Relaxed structures from a DFT study of an adlayer of (CH3)3CN on Mo/Si-terminated tetragonal MoSi2(110)

They can include metastable forms and reference structures, such as a clean host or a free molecule. Learned potentials proposed many of the starting structures, and made any amorphous part.

A slab (C12H27Mo36N3Si72), relaxed in rev-vdW-DF2 with the first 54 atoms held:
150
Lattice="13.6297 0 0 -6.8034 11.8102 0 0 0 25" pbc="T T F"
Si 3.422 0.648 6
Si 7.966 0.648 6
Si 12.509 0.648 6
Mo 1.138 1.968 6
Mo 5.681 1.968 6
Mo 10.224 1.968 6
Si -1.147 3.289 6
Si 3.396 3.289 6
Si 7.94 3.289 6
Si 1.154 4.585 6
Si 5.698 4.585 6
Si 10.241 4.585 6
Mo -1.13 5.905 6
Mo 3.413 5.905 6
Mo 7.956 5.905 6
Si -3.415 7.226 6
Si 1.129 7.226 6
Si 5.672 7.226 6
Si -1.113 8.521 6
Si 3.43 8.521 6
Si 7.973 8.521 6
Mo -3.398 9.842 6
Mo 1.145 9.842 6
Mo 5.689 9.842 6
Si -5.683 11.162 6
Si -1.139 11.162 6
Si 3.404 11.162 6
Mo 0 0 8.274
Mo 4.543 0 8.274
Mo 9.086 0 8.274
Si 2.259 1.321 8.274
Si 6.802 1.321 8.274
Si 11.345 1.321 8.274
Si 0.017 2.616 8.274
Si 4.56 2.616 8.274
Si 9.103 2.616 8.274
Mo -2.268 3.937 8.274
Mo 2.275 3.937 8.274
Mo 6.819 3.937 8.274
Si -0.009 5.257 8.274
Si 4.534 5.257 8.274
Si 9.077 5.257 8.274
Si -2.251 6.553 8.274
Si 2.292 6.553 8.274
Si 6.835 6.553 8.274
Mo -4.536 7.873 8.274
Mo 0.008 7.873 8.274
Mo 4.551 7.873 8.274
Si -2.277 9.194 8.274
Si 2.266 9.194 8.274
Si 6.809 9.194 8.274
Si -4.519 10.49 8.274
Si 0.024 10.49 8.274
Si 4.568 10.49 8.274
Si 3.433 0.642 10.533
Mo 5.677 1.961 10.518
Mo 10.229 1.977 10.516
Si -1.162 3.292 10.537
Si 10.254 4.58 10.536
Mo -1.139 5.891 10.507
Mo 3.418 5.913 10.516
Si 5.663 7.233 10.537
Si 3.44 8.509 10.533
Mo 5.68 9.825 10.506
Mo -3.387 9.86 10.504
Si -1.15 11.17 10.534
Si 12.502 0.63 10.573
Si 7.974 0.655 10.57
Mo 1.134 1.965 10.579
Si 3.4 3.3 10.572
Si 7.936 3.28 10.573
Si 1.156 4.593 10.569
Si 5.694 4.577 10.572
Mo 7.959 5.909 10.581
Si -3.405 7.242 10.572
Si 1.118 7.212 10.574
Si -1.121 8.51 10.572
Si 7.983 8.537 10.572
Mo 1.143 9.839 10.577
Si -5.689 11.148 10.572
Si 3.412 11.167 10.57
Mo 4.545 0.006 12.723
Mo 9.111 0.019 12.711
Mo -2.266 3.942 12.726
Mo 6.802 3.902 12.714
Mo 2.287 3.971 12.712
Mo -4.522 7.893 12.725
Mo -0.001 7.868 12.725
Mo 4.555 7.875 12.724
Mo 6.826 11.795 12.725
Si 2.327 1.294 12.791
Si 6.801 1.337 12.82
Si 11.33 1.32 12.821
Si 4.576 2.626 12.83
Si 9.116 2.592 12.834
Si -0.052 2.655 12.8
Si 9.135 5.216 12.799
Si -0.022 5.293 12.822
Si 4.509 5.255 12.828
Si 2.298 6.544 12.825
Si -2.228 6.56 12.813
Si 6.773 6.588 12.804
Si -2.304 9.202 12.819
Si 2.336 9.159 12.787
Si 6.802 9.217 12.812
Si -4.501 10.471 12.819
Si -0.044 10.534 12.797
Si 4.603 10.493 12.828
N 1 1.731 14.01
N 8.117 6.182 14.013
N 1.028 9.641 14.008
H 2.529 3.396 15.421
H 7.55 3.993 15.427
H 2.455 11.386 15.433
C 1.046 1.799 15.503
C 8.079 6.108 15.505
C 1.069 9.702 15.504
H 7.536 0.048 15.614
H 3.023 0.879 15.649
H 0.835 3.971 15.589
H 6.143 5.101 15.574
H 3.096 8.894 15.644
H -1.064 2.331 15.684
H 9.927 4.952 15.658
H -3.471 6.72 15.729
H 6.482 7.588 15.68
H 1.808 7.66 15.71
H -1.069 10.108 15.687
H -5.135 11.531 15.717
H 12.889 0.579 15.77
H 8.127 8.271 15.771
H -0.643 8.378 15.759
C 1.551 3.193 15.901
C 7.181 4.925 15.898
C 1.493 11.12 15.913
C 2 0.723 16.03
C 9.498 5.894 16.038
C 2.083 8.68 16.024
C -0.362 1.571 16.063
C 7.5 7.412 16.063
C -0.323 9.389 16.061
H 1.692 3.272 16.99
H 7.178 4.768 16.988
H 1.634 11.192 17.003
H 2.032 0.752 17.129
H 9.485 5.849 17.138
H 2.115 8.708 17.124
H -0.347 1.632 17.162
H 7.454 7.367 17.162
H -0.312 9.439 17.161

A slab (C12H27Mo36N3Si72), relaxed in rev-vdW-DF2 with the first 54 atoms held:
150
Lattice="13.6297 0 0 -6.8034 11.8102 0 0 0 25" pbc="T T F"
Si 3.422 0.648 6
Si 7.966 0.648 6
Si 12.509 0.648 6
Mo 1.138 1.968 6
Mo 5.681 1.968 6
Mo 10.224 1.968 6
Si -1.147 3.289 6
Si 3.396 3.289 6
Si 7.94 3.289 6
Si 1.154 4.585 6
Si 5.698 4.585 6
Si 10.241 4.585 6
Mo -1.13 5.905 6
Mo 3.413 5.905 6
Mo 7.956 5.905 6
Si -3.415 7.226 6
Si 1.129 7.226 6
Si 5.672 7.226 6
Si -1.113 8.521 6
Si 3.43 8.521 6
Si 7.973 8.521 6
Mo -3.398 9.842 6
Mo 1.145 9.842 6
Mo 5.689 9.842 6
Si -5.683 11.162 6
Si -1.139 11.162 6
Si 3.404 11.162 6
Mo 0 0 8.274
Mo 4.543 0 8.274
Mo 9.086 0 8.274
Si 2.259 1.321 8.274
Si 6.802 1.321 8.274
Si 11.345 1.321 8.274
Si 0.017 2.616 8.274
Si 4.56 2.616 8.274
Si 9.103 2.616 8.274
Mo -2.268 3.937 8.274
Mo 2.275 3.937 8.274
Mo 6.819 3.937 8.274
Si -0.009 5.257 8.274
Si 4.534 5.257 8.274
Si 9.077 5.257 8.274
Si -2.251 6.553 8.274
Si 2.292 6.553 8.274
Si 6.835 6.553 8.274
Mo -4.536 7.873 8.274
Mo 0.008 7.873 8.274
Mo 4.551 7.873 8.274
Si -2.277 9.194 8.274
Si 2.266 9.194 8.274
Si 6.809 9.194 8.274
Si -4.519 10.49 8.274
Si 0.024 10.49 8.274
Si 4.568 10.49 8.274
Si 12.519 0.641 10.534
Mo 1.133 1.96 10.517
Mo 5.689 1.981 10.51
Si 7.926 3.294 10.535
Si 5.712 4.582 10.536
Mo -1.126 5.912 10.517
Mo 7.951 5.897 10.515
Si 1.119 7.231 10.536
Si -1.101 8.512 10.53
Mo 1.136 9.825 10.506
Mo 5.698 9.859 10.505
Si -5.694 11.173 10.531
Si 7.957 0.632 10.573
Si 3.433 0.659 10.573
Mo 10.222 1.965 10.579
Si -1.144 3.297 10.572
Si 3.395 3.279 10.572
Si 1.152 4.574 10.571
Si 10.244 4.594 10.573
Mo 3.416 5.91 10.58
Si -3.422 7.216 10.573
Si 5.68 7.243 10.574
Si 3.438 8.536 10.572
Si 7.968 8.516 10.569
Mo -3.398 9.844 10.573
Si 3.395 11.149 10.572
Si -1.13 11.171 10.573
Mo 2.264 3.898 12.712
Mo 6.817 3.935 12.726
Mo -2.258 3.966 12.714
Mo 0.008 7.867 12.722
Mo 4.558 7.89 12.727
Mo 9.083 7.864 12.715
Mo -2.25 11.806 12.722
Mo 2.273 11.797 12.725
Mo 6.822 11.809 12.723
Si 2.251 1.33 12.825
Si 6.776 1.312 12.821
Si 11.412 1.282 12.799
Si 0.036 2.617 12.829
Si 4.573 2.578 12.829
Si 9.04 2.657 12.792
Si -0.029 5.247 12.82
Si 4.592 5.215 12.795
Si 9.065 5.289 12.836
Si -2.25 6.534 12.834
Si 2.226 6.584 12.803
Si 6.854 6.557 12.821
Si -2.207 9.145 12.778
Si 2.249 9.214 12.815
Si 6.779 9.194 12.822
Si -4.595 10.539 12.79
Si 0.053 10.486 12.829
Si 4.577 10.47 12.812
N 10.09 1.735 14.01
N 3.561 6.163 14.012
N -3.333 9.957 14.004
H 10.828 3.867 15.426
H 2.846 4.013 15.407
C 10.125 1.803 15.504
C 3.521 6.086 15.505
H -4.303 7.955 15.495
C -3.354 9.92 15.503
H -1.494 2.65 15.608
H 1.521 5.211 15.594
H 8.179 9.322 15.646
H 3.938 0.225 15.7
H 11.597 0.199 15.681
H 7.999 1.361 15.709
H 8.376 3.105 15.655
H 5.287 4.807 15.655
H 5.639 6.555 15.722
H 2.026 7.669 15.684
H -1.773 8.418 15.653
H -1.186 10.104 15.683
H -4.617 11.693 15.678
H 3.713 8.24 15.781
H 3.098 11.46 15.762
C 11.108 2.91 15.909
C 2.55 4.962 15.897
C -4.459 8.953 15.948
C 8.723 2.127 16.029
C 4.924 5.777 16.034
C -1.995 9.435 16.016
C -3.642 11.327 16.036
C 10.594 0.455 16.06
C 3.03 7.424 16.068
H 11.099 3.072 16.998
H 2.556 4.789 16.985
H -4.453 8.83 17.043
H 8.731 2.161 17.129
H 4.912 5.736 17.133
H -1.996 9.414 17.117
H -3.655 11.321 17.137
H 10.636 0.492 17.16
H 2.98 7.378 17.166

A slab (C12H27Mo36N3Si72), relaxed in rev-vdW-DF2 with the first 54 atoms held:
150
Lattice="13.6297 0 0 -6.8034 11.8102 0 0 0 25" pbc="T T F"
Si 3.422 0.648 6
Si 7.966 0.648 6
Si 12.509 0.648 6
Mo 1.138 1.968 6
Mo 5.681 1.968 6
Mo 10.224 1.968 6
Si -1.147 3.289 6
Si 3.396 3.289 6
Si 7.94 3.289 6
Si 1.154 4.585 6
Si 5.698 4.585 6
Si 10.241 4.585 6
Mo -1.13 5.905 6
Mo 3.413 5.905 6
Mo 7.956 5.905 6
Si -3.415 7.226 6
Si 1.129 7.226 6
Si 5.672 7.226 6
Si -1.113 8.521 6
Si 3.43 8.521 6
Si 7.973 8.521 6
Mo -3.398 9.842 6
Mo 1.145 9.842 6
Mo 5.689 9.842 6
Si -5.683 11.162 6
Si -1.139 11.162 6
Si 3.404 11.162 6
Mo 0 0 8.274
Mo 4.543 0 8.274
Mo 9.086 0 8.274
Si 2.259 1.321 8.274
Si 6.802 1.321 8.274
Si 11.345 1.321 8.274
Si 0.017 2.616 8.274
Si 4.56 2.616 8.274
Si 9.103 2.616 8.274
Mo -2.268 3.937 8.274
Mo 2.275 3.937 8.274
Mo 6.819 3.937 8.274
Si -0.009 5.257 8.274
Si 4.534 5.257 8.274
Si 9.077 5.257 8.274
Si -2.251 6.553 8.274
Si 2.292 6.553 8.274
Si 6.835 6.553 8.274
Mo -4.536 7.873 8.274
Mo 0.008 7.873 8.274
Mo 4.551 7.873 8.274
Si -2.277 9.194 8.274
Si 2.266 9.194 8.274
Si 6.809 9.194 8.274
Si -4.519 10.49 8.274
Si 0.024 10.49 8.274
Si 4.568 10.49 8.274
Si 3.436 0.641 10.533
Mo 5.676 1.958 10.515
Mo 10.231 1.981 10.51
Si -1.159 3.297 10.531
Si 10.254 4.578 10.533
Mo -1.135 5.895 10.515
Mo 3.421 5.917 10.51
Si 5.66 7.233 10.532
Si 3.443 8.514 10.533
Mo 5.683 9.832 10.515
Mo -3.39 9.855 10.509
Si -1.151 11.17 10.531
Si 12.502 0.638 10.572
Si 7.973 0.66 10.575
Mo 1.139 1.969 10.575
Si 3.403 3.301 10.573
Si 7.934 3.28 10.57
Si 1.162 4.597 10.575
Si 5.691 4.575 10.572
Mo 7.958 5.907 10.576
Si -3.408 7.238 10.573
Si 1.123 7.216 10.57
Si -1.12 8.512 10.572
Si 7.981 8.534 10.575
Mo 1.147 9.843 10.575
Si -5.688 11.153 10.57
Si 3.411 11.175 10.573
Mo 9.086 0 12.724
Mo 2.274 3.937 12.724
Mo 6.803 3.913 12.712
Mo 11.355 3.925 12.723
Mo -4.535 7.875 12.725
Mo -0.006 7.852 12.713
Mo 4.545 7.861 12.723
Mo -2.267 11.798 12.723
Mo 6.812 11.789 12.713
Si 2.332 1.273 12.791
Si 6.786 1.333 12.832
Si 11.314 1.305 12.829
Si -0.058 2.648 12.784
Si 4.581 2.607 12.827
Si 9.105 2.58 12.82
Si 4.502 5.241 12.827
Si 9.148 5.21 12.793
Si -0.025 5.271 12.831
Si -2.229 6.545 12.826
Si 2.294 6.517 12.821
Si 6.762 6.584 12.786
Si 2.339 9.146 12.791
Si -2.308 9.178 12.827
Si 6.794 9.207 12.831
Si -4.516 10.455 12.819
Si -0.049 10.522 12.784
Si 4.59 10.482 12.826
N 1.226 2.114 14.007
N 8.055 6.07 14.008
N 1.236 9.991 14.007
H 13.373 0.437 15.477
C 1.197 2.065 15.505
H 6.524 4.428 15.467
C 8.023 6.014 15.505
H -0.261 8.326 15.475
C 1.207 9.941 15.505
H 8.214 3.84 15.605
H 1.438 7.771 15.617
H -5.356 11.708 15.621
H 7.363 0.206 15.698
H 3.319 1.577 15.673
H -0.798 2.943 15.661
H 2.962 3.324 15.73
H 0.531 4.135 15.695
H 10.131 5.469 15.672
H 6.052 6.946 15.661
H -3.809 7.224 15.742
H 7.414 8.099 15.705
H 3.325 9.434 15.672
H -0.78 10.837 15.662
H 2.984 11.184 15.732
C 0.726 0.669 15.932
C 7.513 4.628 15.923
C 0.724 8.548 15.93
C 2.605 2.33 16.046
C 0.226 3.129 16.025
C 9.437 6.237 16.049
C 7.08 7.101 16.029
C 2.618 10.192 16.046
C 0.246 11.013 16.027
H 0.608 0.611 17.026
H 7.395 4.563 17.016
H 0.607 8.489 17.024
H 2.602 2.291 17.146
H 0.209 3.115 17.126
H 9.431 6.191 17.149
H 7.059 7.081 17.13
H 2.614 10.152 17.146
H 0.228 10.997 17.127

A slab (C16H36Mo36N4Si72), relaxed in rev-vdW-DF2 with the first 54 atoms held:
164
Lattice="13.6297 0 0 -6.8034 11.8102 0 0 0 25" pbc="T T F"
Si 3.422 0.648 6
Si 7.966 0.648 6
Si 12.509 0.648 6
Mo 1.138 1.968 6
Mo 5.681 1.968 6
Mo 10.224 1.968 6
Si -1.147 3.289 6
Si 3.396 3.289 6
Si 7.94 3.289 6
Si 1.154 4.585 6
Si 5.698 4.585 6
Si 10.241 4.585 6
Mo -1.13 5.905 6
Mo 3.413 5.905 6
Mo 7.956 5.905 6
Si -3.415 7.226 6
Si 1.129 7.226 6
Si 5.672 7.226 6
Si -1.113 8.521 6
Si 3.43 8.521 6
Si 7.973 8.521 6
Mo -3.398 9.842 6
Mo 1.145 9.842 6
Mo 5.689 9.842 6
Si -5.683 11.162 6
Si -1.139 11.162 6
Si 3.404 11.162 6
Mo 0 0 8.274
Mo 4.543 0 8.274
Mo 9.086 0 8.274
Si 2.259 1.321 8.274
Si 6.802 1.321 8.274
Si 11.345 1.321 8.274
Si 0.017 2.616 8.274
Si 4.56 2.616 8.274
Si 9.103 2.616 8.274
Mo -2.268 3.937 8.274
Mo 2.275 3.937 8.274
Mo 6.819 3.937 8.274
Si -0.009 5.257 8.274
Si 4.534 5.257 8.274
Si 9.077 5.257 8.274
Si -2.251 6.553 8.274
Si 2.292 6.553 8.274
Si 6.835 6.553 8.274
Mo -4.536 7.873 8.274
Mo 0.008 7.873 8.274
Mo 4.551 7.873 8.274
Si -2.277 9.194 8.274
Si 2.266 9.194 8.274
Si 6.809 9.194 8.274
Si -4.519 10.49 8.274
Si 0.024 10.49 8.274
Si 4.568 10.49 8.274
Si 7.968 0.636 10.545
Si 12.523 0.658 10.539
Mo 1.143 1.956 10.519
Si 3.384 3.286 10.545
Mo -1.111 5.923 10.493
Mo 7.952 5.897 10.495
Si 1.128 7.243 10.536
Si -1.112 8.509 10.526
Mo 1.131 9.84 10.519
Mo 5.694 9.866 10.496
Si -5.696 11.158 10.53
Si 3.415 0.629 10.586
Mo 5.682 1.97 10.582
Mo 10.234 1.985 10.587
Si -1.127 3.305 10.569
Si 7.936 3.306 10.562
Si 1.159 4.584 10.567
Si 5.714 4.59 10.566
Si 10.257 4.602 10.559
Mo 3.423 5.922 10.586
Si -3.419 7.204 10.556
Si 5.679 7.246 10.562
Si 3.436 8.545 10.569
Si 7.959 8.506 10.554
Mo -3.423 9.802 10.553
Si -1.154 11.148 10.586
Si 3.401 11.165 10.568
Mo 2.268 3.896 12.707
Mo -2.234 3.977 12.713
Mo 9.082 7.844 12.708
Mo -0.006 7.861 12.708
Mo 4.572 7.916 12.715
Mo -2.283 11.777 12.741
Mo 2.247 11.778 12.708
Mo 6.819 11.795 12.713
Si 6.828 1.261 12.822
Si 11.388 1.252 12.823
Si 0.051 2.606 12.814
Si 4.504 2.62 12.82
Mo 6.86 4.006 12.755
Si -0.022 5.252 12.8
Si 9.08 5.265 12.773
Si -2.24 6.535 12.791
Si 2.212 6.573 12.813
Si 6.839 6.556 12.777
Si -2.209 9.169 12.781
Si 2.239 9.213 12.81
Si 6.789 9.196 12.782
Si -4.584 10.536 12.792
Si 4.567 10.475 12.806
Si 2.233 1.327 12.869
Si 9.099 2.636 12.867
Si 4.558 5.256 12.876
Si 0.037 10.468 12.868
N 5.47 1.604 14.039
N 10.568 2.367 14.047
N 3.564 6.373 14.049
N -3.56 9.565 14.002
H 6.378 3.812 15.108
H 9.133 7.291 15.15
C 5.585 1.812 15.506
C 10.688 2.325 15.534
H 7.617 2.563 15.463
H 2.418 4.511 15.52
C 3.428 6.457 15.536
H 2.113 8.21 15.496
H 7.874 8.543 15.462
C -3.697 9.312 15.479
H 12.604 1.26 15.561
H -0.874 3.039 15.581
H -2.076 7.86 15.612
H 6.976 0.14 15.684
H 10.422 0.172 15.681
H 8.893 1.082 15.672
C 6.619 2.92 15.734
H 3.951 3.225 15.674
H 1.322 5.905 15.668
C 8.889 8.21 15.725
H 3.851 8.598 15.654
H 3.435 1.541 15.801
H 9.133 3.864 15.75
H 10.796 4.472 15.827
H 5.568 6.73 15.799
H -1.541 9.544 15.786
H -5.159 10.896 15.77
C 9.928 1.09 16.043
C 12.159 2.19 15.951
H 5.026 5.043 15.974
C 2.302 5.51 15.98
C 3.062 7.889 15.954
C -2.349 8.841 16.034
H -3.474 11.412 15.98
C 4.233 2.244 16.075
C 10.141 3.634 16.119
H -1.497 11.557 16.133
C 6.074 0.528 16.181
C 4.761 6.085 16.184
C -4.175 10.591 16.163
H 6.647 3.265 16.781
H 8.889 7.917 16.788
H 2.948 7.934 17.049
H 9.902 1.054 17.143
H 12.227 2.171 17.05
H 2.295 5.384 17.074
H -2.404 8.741 17.129
H 6.31 0.714 17.241
H 4.28 2.318 17.173
H 10.11 3.58 17.218
H 4.703 6.212 17.276
H -4.263 10.44 17.251

A slab (C16H36Mo36N4Si72), relaxed in rev-vdW-DF2 with the first 54 atoms held:
164
Lattice="13.6297 0 0 -6.8034 11.8102 0 0 0 25" pbc="T T F"
Si 3.422 0.648 6
Si 7.966 0.648 6
Si 12.509 0.648 6
Mo 1.138 1.968 6
Mo 5.681 1.968 6
Mo 10.224 1.968 6
Si -1.147 3.289 6
Si 3.396 3.289 6
Si 7.94 3.289 6
Si 1.154 4.585 6
Si 5.698 4.585 6
Si 10.241 4.585 6
Mo -1.13 5.905 6
Mo 3.413 5.905 6
Mo 7.956 5.905 6
Si -3.415 7.226 6
Si 1.129 7.226 6
Si 5.672 7.226 6
Si -1.113 8.521 6
Si 3.43 8.521 6
Si 7.973 8.521 6
Mo -3.398 9.842 6
Mo 1.145 9.842 6
Mo 5.689 9.842 6
Si -5.683 11.162 6
Si -1.139 11.162 6
Si 3.404 11.162 6
Mo 0 0 8.274
Mo 4.543 0 8.274
Mo 9.086 0 8.274
Si 2.259 1.321 8.274
Si 6.802 1.321 8.274
Si 11.345 1.321 8.274
Si 0.017 2.616 8.274
Si 4.56 2.616 8.274
Si 9.103 2.616 8.274
Mo -2.268 3.937 8.274
Mo 2.275 3.937 8.274
Mo 6.819 3.937 8.274
Si -0.009 5.257 8.274
Si 4.534 5.257 8.274
Si 9.077 5.257 8.274
Si -2.251 6.553 8.274
Si 2.292 6.553 8.274
Si 6.835 6.553 8.274
Mo -4.536 7.873 8.274
Mo 0.008 7.873 8.274
Mo 4.551 7.873 8.274
Si -2.277 9.194 8.274
Si 2.266 9.194 8.274
Si 6.809 9.194 8.274
Si -4.519 10.49 8.274
Si 0.024 10.49 8.274
Si 4.568 10.49 8.274
Si 12.513 0.635 10.542
Si 3.437 0.658 10.541
Mo 5.686 1.956 10.518
Si 7.927 3.285 10.545
Mo -1.134 5.897 10.495
Mo 3.431 5.923 10.492
Si 5.671 7.243 10.535
Si 3.43 8.509 10.528
Mo 5.675 9.839 10.519
Mo -3.393 9.865 10.496
Si -1.151 11.158 10.532
Si 7.958 0.629 10.586
Mo 1.147 1.984 10.588
Mo 10.225 1.968 10.58
Si -1.15 3.304 10.563
Si 3.416 3.305 10.568
Si 1.17 4.602 10.559
Si 5.702 4.583 10.566
Si 10.257 4.588 10.564
Mo 7.966 5.921 10.585
Si -3.408 7.245 10.562
Si 1.124 7.203 10.557
Si -1.128 8.506 10.555
Si 7.979 8.544 10.57
Mo 1.12 9.801 10.557
Si 3.39 11.148 10.584
Si -5.685 11.164 10.568
Mo 6.809 3.895 12.707
Mo 2.309 3.979 12.712
Mo -0.008 7.84 12.712
Mo -4.514 7.914 12.718
Mo 4.537 7.861 12.708
Mo -2.267 11.795 12.713
Mo 2.265 11.785 12.736
Mo 6.791 11.775 12.707
Si 2.3 1.251 12.828
Si 11.38 1.257 12.813
Si 4.593 2.606 12.812
Si 9.043 2.62 12.821
Mo -2.232 3.997 12.752
Si -0.012 5.259 12.772
Si 4.519 5.253 12.798
Si -2.252 6.546 12.774
Si 2.301 6.535 12.791
Si 6.755 6.572 12.808
Si -2.297 9.196 12.78
Si 2.333 9.171 12.789
Si 6.782 9.211 12.813
Si -4.517 10.472 12.809
Si -0.037 10.538 12.801
Si 6.777 1.326 12.87
Si 0.013 2.633 12.874
Si 9.099 5.25 12.873
Si 4.58 10.467 12.863
N 10.037 1.622 14.033
N 1.49 2.378 14.049
N 8.109 6.371 14.042
N 0.975 9.552 14.01
H -0.038 7.277 15.077
H 10.964 3.751 15.234
H 7.006 4.432 15.416
H -1.265 8.552 15.437
C 10.134 1.749 15.513
C 1.61 2.341 15.535
C 7.955 6.407 15.527
H 6.577 8.108 15.517
C 0.814 9.267 15.48
H -0.136 1.026 15.645
H 3.558 1.337 15.563
H 12.172 2.477 15.561
H 3.654 3.12 15.587
H 5.866 5.782 15.637
H 2.393 7.766 15.599
H 11.554 0.097 15.655
H 1.429 0.181 15.707
H 7.974 1.492 15.728
H 0.015 3.841 15.74
C -0.259 8.185 15.683
H 8.296 8.556 15.709
C 11.171 2.831 15.824
H 8.521 3.173 15.771
H 1.662 4.49 15.832
H -3.553 6.759 15.832
H 2.974 9.428 15.825
H -0.597 10.894 15.78
H 9.609 5.045 15.915
C 6.859 5.404 15.927
H 3.064 11.443 15.925
C 0.888 1.082 16.043
C 3.084 2.251 15.954
C 7.531 7.811 15.981
C 2.142 8.744 16.041
C 10.605 0.421 16.11
C 8.776 2.153 16.084
C 1.026 3.636 16.117
H 1.095 11.336 16.095
C 9.295 6.062 16.175
C 0.357 10.534 16.2
H -0.264 7.846 16.733
H 11.172 3.116 16.89
H 6.858 5.218 17.013
H 0.834 1.061 17.143
H 3.151 2.233 17.054
H 7.4 7.822 17.075
H 2.065 8.619 17.132
H 10.752 0.515 17.198
H 8.796 2.126 17.185
H 0.988 3.58 17.216
H 9.22 6.131 17.272
H 0.212 10.333 17.274

A slab (C16H36Mo36N4Si72), relaxed in rev-vdW-DF2 with the first 54 atoms held:
164
Lattice="13.6297 0 0 -6.8034 11.8102 0 0 0 25" pbc="T T F"
Si 3.422 0.648 6
Si 7.966 0.648 6
Si 12.509 0.648 6
Mo 1.138 1.968 6
Mo 5.681 1.968 6
Mo 10.224 1.968 6
Si -1.147 3.289 6
Si 3.396 3.289 6
Si 7.94 3.289 6
Si 1.154 4.585 6
Si 5.698 4.585 6
Si 10.241 4.585 6
Mo -1.13 5.905 6
Mo 3.413 5.905 6
Mo 7.956 5.905 6
Si -3.415 7.226 6
Si 1.129 7.226 6
Si 5.672 7.226 6
Si -1.113 8.521 6
Si 3.43 8.521 6
Si 7.973 8.521 6
Mo -3.398 9.842 6
Mo 1.145 9.842 6
Mo 5.689 9.842 6
Si -5.683 11.162 6
Si -1.139 11.162 6
Si 3.404 11.162 6
Mo 0 0 8.274
Mo 4.543 0 8.274
Mo 9.086 0 8.274
Si 2.259 1.321 8.274
Si 6.802 1.321 8.274
Si 11.345 1.321 8.274
Si 0.017 2.616 8.274
Si 4.56 2.616 8.274
Si 9.103 2.616 8.274
Mo -2.268 3.937 8.274
Mo 2.275 3.937 8.274
Mo 6.819 3.937 8.274
Si -0.009 5.257 8.274
Si 4.534 5.257 8.274
Si 9.077 5.257 8.274
Si -2.251 6.553 8.274
Si 2.292 6.553 8.274
Si 6.835 6.553 8.274
Mo -4.536 7.873 8.274
Mo 0.008 7.873 8.274
Mo 4.551 7.873 8.274
Si -2.277 9.194 8.274
Si 2.266 9.194 8.274
Si 6.809 9.194 8.274
Si -4.519 10.49 8.274
Si 0.024 10.49 8.274
Si 4.568 10.49 8.274
Si 7.975 0.637 10.517
Mo 1.134 1.959 10.546
Mo 10.232 1.971 10.538
Si 3.388 3.299 10.542
Mo -1.131 5.895 10.528
Mo 7.951 5.901 10.488
Si 1.125 7.24 10.548
Si -1.109 8.501 10.536
Mo 1.136 9.84 10.516
Mo 5.702 9.868 10.493
Si -5.689 11.164 10.528
Si 3.421 0.641 10.591
Si 12.512 0.655 10.574
Mo 5.686 1.978 10.563
Si -1.144 3.287 10.583
Si 7.94 3.296 10.575
Si 1.162 4.588 10.575
Si 5.711 4.596 10.554
Si 10.236 4.583 10.556
Mo 3.423 5.926 10.582
Si -3.422 7.205 10.561
Si 5.683 7.249 10.556
Si 3.436 8.539 10.565
Si 7.966 8.509 10.553
Mo -3.41 9.814 10.564
Si -1.146 11.155 10.581
Si 3.404 11.155 10.558
Mo 9.059 0.007 12.701
Mo -2.263 3.946 12.732
Mo 2.284 3.891 12.719
Mo 6.822 3.973 12.733
Mo 9.078 7.839 12.708
Mo 0 7.863 12.72
Mo 4.58 7.921 12.705
Mo -2.252 11.805 12.732
Mo 6.808 11.785 12.723
Si 11.223 1.15 12.798
Si 6.878 1.254 12.758
Si 4.502 2.615 12.807
Si 9.097 2.614 12.831
Si 0.134 2.746 12.812
Si 9.066 5.269 12.757
Si -2.267 6.528 12.826
Si 6.834 6.546 12.774
Si 2.217 6.554 12.827
Si -2.21 9.167 12.79
Si 2.252 9.222 12.81
Si 6.802 9.201 12.784
Si -4.595 10.533 12.791
Si 4.577 10.451 12.809
Si 2.264 1.304 12.889
Si -0.049 5.276 12.861
Si 4.567 5.262 12.885
Si 0.036 10.464 12.863
N 12.471 1.965 13.868
N 5.724 1.877 14.021
N 3.597 6.404 14.044
N -3.527 9.635 14.013
H 9.007 7.473 15.225
C 12.427 1.978 15.403
H 6.821 3.897 15.377
H 11.35 3.878 15.399
C 5.889 1.916 15.511
H 2.655 4.44 15.486
C 3.5 6.459 15.532
H 2.034 8.086 15.55
H 7.861 8.831 15.503
C -3.656 9.424 15.497
H 6.223 11.696 15.524
H 11.26 0.137 15.574
H 7.296 0.253 15.614
H 0.971 1.938 15.634
H 10.299 2.435 15.567
H 7.976 2.547 15.557
H 0.266 3.575 15.629
H -2.138 7.861 15.614
H 1.456 5.737 15.716
H 3.732 8.626 15.672
H -1.211 11.577 15.709
H 3.735 1.708 15.799
H 4.328 3.378 15.847
H 5.28 5.227 15.817
H 5.593 6.975 15.794
C -4.786 8.421 15.779
H -1.488 9.505 15.798
H -4.955 11.146 15.775
C 12.227 0.549 15.905
C 6.992 2.921 15.873
C 11.267 2.868 15.853
C 6.312 0.536 16.02
C 0.107 2.538 15.958
C 2.473 5.41 15.985
C 3.018 7.846 15.982
C -2.341 8.856 16.042
H -3.225 11.499 15.981
C 4.564 2.348 16.137
C 4.884 6.201 16.131
C -4.005 10.752 16.17
H 11.289 2.997 16.947
H 8.823 8.163 16.851
H 12.258 0.529 17.006
H 7.018 3.097 16.961
H 6.372 0.538 17.121
H 0.064 2.527 17.058
H 2.509 5.248 17.075
H 2.928 7.866 17.08
H -2.4 8.755 17.137
H 4.62 2.304 17.236
H 4.837 6.222 17.23
H -4.105 10.618 17.259
